Relaxed surfaces of TcPtO4 (I41md)

Miller indices refer to the conventional cell with roughly a = 6.5 Å, c = 6.2 Å. A slab's termination, or an adsorbate's site, needn't be the most stable one. Unless it was free, the lattice is the bulk crystal's, which may come from another functional.

A (100) slab (32 O, 8 Pt and 8 Tc atoms, net moment 3.7 μB), relaxed in r2SCAN:
48
Lattice="6.281 0 0 0 6.482 0 0 0 26.6704" pbc="T T F"
O 1.549 0 7.247
O 4.772 0 7.247
Tc 6.271 0 8.304
O 0.046 1.994 8.335
O 0.046 4.488 8.335
O 3.116 2.011 8.354
Pt 4.733 3.241 8.411
O 3.116 4.471 8.354
Pt 3.154 0 8.463
Tc 1.574 3.241 8.572
O 1.52 0 9.669
O 4.765 0 9.694
O 1.557 3.241 10.47
O 4.685 3.241 10.577
Pt 1.57 0 11.67
Tc 4.682 0 11.654
O 6.26 1.243 11.722
O 3.144 1.255 11.664
Tc 3.12 3.241 11.739
O 3.144 5.227 11.664
O 6.26 5.239 11.722
Pt 0.004 3.241 11.771
O 1.598 3.241 13.015
O 4.689 3.241 13.006
O 1.548 0 13.664
O 4.739 0 13.655
Pt 3.144 0 14.9
Tc 6.261 0 14.932
O 3.119 1.998 14.949
O 3.119 4.484 14.949
O 0.003 1.986 15.006
Tc 1.542 3.241 15.016
Pt 4.71 3.241 15.001
O 0.003 4.496 15.006
O 1.544 0 16.094
O 4.698 0 16.2
O 1.625 3.241 16.977
O 4.66 3.241 17.002
Tc 4.715 0 18.098
Pt 0.013 3.241 18.208
Pt 1.592 0 18.259
O 3.187 1.247 18.335
O 6.257 1.23 18.316
O 3.187 5.235 18.335
O 6.257 5.252 18.316
Tc 3.131 3.241 18.367
O 1.632 3.241 19.424
O 4.689 3.241 19.423

A (211) slab (32 O, 8 Pt and 8 Tc atoms, net moment 0.4 μB), relaxed in r2SCAN with the first 18 atoms held:
48
Lattice="5.5561 0 0 -0.2308 9.023 0 0 0 24.8192" pbc="T T F"
O 5.4 3.568 10.551
O 2.925 7.807 10.721
Tc 2.792 5.838 10.853
O 2.622 3.84 11.012
O 0.17 8.091 11.166
Tc 2.02 0.211 11.511
O 3.616 1.316 11.888
O 1.173 5.587 12.021
Pt 0.994 3.578 12.186
O 0.837 1.58 12.335
O 3.928 5.839 12.484
Pt -0.009 6.973 12.844
O 1.619 8.128 13.183
O 4.931 3.344 13.353
Tc 4.798 1.375 13.485
O 4.397 8.4 13.644
O 2.176 3.627 13.798
Tc 3.795 4.771 14.143
O 1.422 0.237 7.075
O -0.131 5.312 7.086
O 3.358 7.98 7.958
O 0.932 3.119 8.074
Pt 1.406 7.621 8.245
Tc 1.015 1.331 8.384
Tc -0.063 4.683 8.618
O 3.922 3.66 8.674
O 1.528 5.832 9.221
O 4.93 1.017 9.263
Pt 4.617 7.968 9.44
O 4.399 6.005 9.628
O 2.177 1.355 9.837
Pt 3.821 2.46 10.229
O -0.115 5.838 14.546
O 3.397 1.059 14.779
Pt 2.873 8.121 14.855
O 2.617 6.119 14.956
O 0.261 1.613 15.224
Pt 1.813 2.823 15.594
O 3.59 3.715 15.777
O 1.319 7.907 16.084
Tc 1.039 6.122 16.26
Tc 5.386 1.355 17.061
O 4.959 6.294 17.098
O 1.543 1.829 17.342
Pt 4.608 4.424 17.314
O 1.954 5.479 17.522
O 4.707 8.852 17.555
O 4.401 2.543 17.913

A (111) slab (48 O, 12 Pt and 12 Tc atoms, net moment 1.7 μB), relaxed in r2SCAN with the first 28 atoms held:
72
Lattice="9.0259 0 0 4.3709 7.897 0 0 0 25.524" pbc="T T F"
O 4.463 1.611 10.899
O 11.15 5.543 10.922
Pt 2.458 1.449 11.132
Tc 9.185 5.414 11.108
O 9.491 1.303 11.341
O 7.192 5.259 11.331
O 6.991 2.48 11.825
O 4.644 6.427 11.848
Tc 3.58 4.77 12.033
Pt 5.878 0.805 12.058
O 2.478 3.101 12.257
O 9.157 7.029 12.267
O 2.266 0.307 12.774
O 8.976 4.271 12.75
Tc 0.302 0.178 12.959
Pt 6.971 4.109 12.983
O 7.334 0.022 13.183
O 4.978 3.963 13.193
O 4.786 1.19 13.699
O 11.504 5.14 13.676
Pt 10.391 3.465 13.909
Tc 8.093 7.431 13.884
O 9.299 1.792 14.118
O 6.991 5.762 14.108
O 6.779 2.967 14.625
O 4.463 6.932 14.602
Tc 4.814 2.838 14.81
Pt 11.484 6.77 14.834
O 8.399 0.222 6.162
O 1.964 0.141 7.361
Pt 8.144 4.814 7.415
Tc 0.162 0.245 7.624
O 4.429 3.729 7.734
O 11.27 5.297 7.953
O 4.486 1.084 8.222
Pt 10.235 3.746 8.268
O 9.136 1.924 8.437
Tc 7.884 7.351 8.378
O 6.788 5.704 8.515
O 4.348 6.781 8.911
Tc 4.655 2.722 9.05
O 6.479 2.694 9.188
Pt 11.372 6.783 9.157
O 2.734 2.633 9.514
O 9.352 6.64 9.502
O 6.829 7.701 9.987
O 9.014 3.742 10.118
Tc 8.028 2.131 10.193
Pt 5.734 5.999 10.208
O 4.647 4.319 10.384
O 7.071 0.417 10.452
O 2.917 2.942 14.984
O 9.491 6.608 15.12
O 6.898 7.821 15.496
O 9.239 3.856 15.562
Pt 5.823 6.187 15.839
O 7.282 0.486 15.931
Tc 8.337 2.174 15.879
O 4.819 4.444 16.136
O 4.48 1.639 16.405
O 11.304 5.662 16.502
Pt 2.555 1.419 16.773
O 9.643 1.481 16.856
O 7.354 5.482 16.855
Tc 9.116 5.641 16.912
O 7.132 2.533 17.208
Tc 3.464 4.562 17.445
Pt 5.994 0.907 17.486
O 9.273 7.206 17.78
O 2.817 2.989 17.927
O 9.671 4.603 18.116
O 4.103 5.428 18.716

A (101) slab (48 O, 12 Pt and 12 Tc atoms, net moment 0.8 μB), relaxed in r2SCAN with the first 24 atoms held:
72
Lattice="6.482 0 0 0 9.0259 0 0 0 27.0996" pbc="T T F"
O 0 2.266 11.731
O 3.241 6.779 11.731
Tc 0 0.302 11.956
O 1.987 0.273 11.986
O 4.495 0.273 11.986
O 1.254 4.786 11.986
Tc 3.241 4.814 11.956
O 5.228 4.786 11.986
O 3.241 2.821 12.229
O 0 7.334 12.229
Tc 0 3.722 13.084
Tc 3.241 8.235 13.084
O 0 0.092 13.958
O 3.241 4.605 13.958
O 1.242 2.62 14.221
Pt 3.241 2.6 14.241
O 5.24 2.62 14.221
Pt 0 7.113 14.241
O 1.999 7.133 14.221
O 4.483 7.133 14.221
O 3.241 0.607 14.497
O 0 5.12 14.497
Pt 0 1.508 15.369
Pt 3.241 6.02 15.369
O 3.241 1.955 7.464
O 0 6.468 7.464
Tc 3.241 0.049 7.591
O 1.884 4.429 7.58
O 4.598 4.429 7.58
Tc 0 4.562 7.591
O 1.357 8.942 7.58
O 5.125 8.942 7.58
O 0 2.686 7.771
O 3.241 7.199 7.771
Tc 3.241 3.527 8.435
Tc 0 8.04 8.435
O 0 4.451 9.507
O 3.241 8.964 9.507
Pt 0 2.442 9.733
Pt 3.241 6.955 9.733
O 2.009 2.547 9.761
O 4.472 2.547 9.761
O 1.232 7.06 9.761
O 5.251 7.06 9.761
O 6.481 0.446 9.94
O 3.242 4.959 9.94
Pt 3.241 1.396 10.859
Pt 0 5.909 10.859
O 3.249 2.419 16.249
O 6.474 6.932 16.249
O 1.3 0.382 16.425
O 1.941 4.895 16.425
Tc 3.367 0.417 16.486
O 5.328 0.396 16.54
O 4.395 4.909 16.54
Tc 6.356 4.93 16.486
O 0.072 3.007 16.642
O 3.169 7.52 16.642
Tc 3.035 3.933 17.721
Tc 0.206 8.446 17.721
O 3.844 0.086 18.494
O 5.879 4.599 18.494
O 4.139 2.71 18.817
Pt 6.168 2.701 18.812
Pt 3.555 7.214 18.812
O 5.584 7.223 18.817
O 0.522 0.85 18.944
O 2.719 5.363 18.944
Pt 2.557 1.5 18.969
O 1.586 3.185 19.038
Pt 0.684 6.013 18.969
O 1.655 7.698 19.038

A (101) slab (72 O, 18 Pt and 18 Tc atoms, net moment 0.2 μB), relaxed in r2SCAN with the first 39 atoms held:
108
Lattice="5.5561 0 0 -0.2308 15.7948 0 0 0 27.9722" pbc="T T F"
Pt 4.775 3.429 11.731
Pt 0.994 8.694 11.731
Pt 2.769 13.959 11.731
O 1.84 1.322 12.603
O 3.616 6.587 12.603
O -0.165 11.852 12.603
Tc 0.245 0.176 12.829
Tc 2.02 5.441 12.829
Tc 3.795 10.706 12.829
O 4.618 1.773 12.858
O 3.156 3.81 12.858
O 0.837 7.038 12.858
O 4.931 9.075 12.858
O 2.613 12.303 12.858
O 1.15 14.34 12.858
O 0.401 4.278 13.101
O 2.176 9.543 13.101
O 3.951 14.808 13.101
Tc 3.023 2.171 13.956
Tc 4.798 7.436 13.956
Tc 1.017 12.701 13.956
O 0.075 0.054 14.83
O 1.85 5.318 14.83
O 3.625 10.583 14.83
O 2.853 0.519 15.093
O 1.404 2.537 15.093
Pt 0.222 4.149 15.114
O 4.628 5.784 15.093
O 3.179 7.802 15.093
Pt 1.997 9.414 15.114
O 0.847 11.049 15.093
O 4.954 13.067 15.093
Pt 3.772 14.679 15.114
O 4.159 2.987 15.369
O 0.378 8.252 15.369
O 2.153 13.517 15.369
Pt 1.224 0.879 16.241
Pt 3 6.144 16.241
Pt 4.775 11.409 16.241
O 1.088 13.819 6.93
Pt 1.189 15.487 7.933
O 2.795 11.548 8.205
O 3.559 14.225 8.236
O 5.212 3.767 8.277
O 1.482 8.984 8.341
O 4.544 1.053 8.394
Tc 3.749 2.72 8.441
O 2.46 4.03 8.419
O 0.937 6.287 8.416
Tc -0.053 7.888 8.447
Tc 1.723 12.934 8.36
O 4.304 9.358 8.509
O 1.927 1.454 8.629
O 3.967 6.807 8.64
O 0.144 12.074 8.661
Tc 0.972 4.689 9.334
Tc 4.46 15.23 9.319
Tc 2.768 9.88 9.359
O 1.606 13.135 10.293
O 3.596 2.572 10.352
O 5.428 7.776 10.374
Pt 1.95 1.422 10.611
O 0.855 3.09 10.623
O 4.984 5.09 10.621
Pt 3.758 6.668 10.599
O 1.214 10.367 10.623
Pt -0.025 11.962 10.621
O 4.45 13.653 10.642
O 2.972 15.606 10.581
O 2.682 8.368 10.664
O 0.324 0.272 10.821
O 2.129 5.509 10.81
O 3.891 10.813 10.83
O 0.04 3.943 17.09
O 1.831 9.336 17.134
O 3.587 14.543 17.089
Tc 4.01 2.917 17.333
O 0.525 12.395 17.298
O 2.547 1.769 17.412
O 4.363 6.968 17.396
Tc 0.174 8.225 17.403
O 4.573 9.781 17.402
O 3.179 11.808 17.427
Tc 2.042 13.423 17.359
O 5.238 1.265 17.486
O 2.918 4.54 17.481
O 0.893 15.098 17.513
O 1.538 6.581 17.596
Tc 2.922 10.187 18.743
Tc 5.2 15.751 18.926
Tc 1.841 5.299 19.047
O 0.402 8.415 19.241
O 4.08 2.848 19.334
O 1.588 13.177 19.309
O 1.345 10.661 19.421
O 3.194 8.59 19.467
Pt 0.046 12.134 19.734
Pt 2.891 14.404 19.789
O 1.391 3.617 19.893
O 3.992 11.081 19.904
O 4.813 14.015 19.885
O 0.938 0.729 20.028
Pt 2.505 1.906 19.991
Pt 5.055 4.399 20.002
Pt 4.592 7.322 19.991
O 3.82 0.401 20.124
O 3.391 5.573 20.07
O 0.542 6.046 20.408
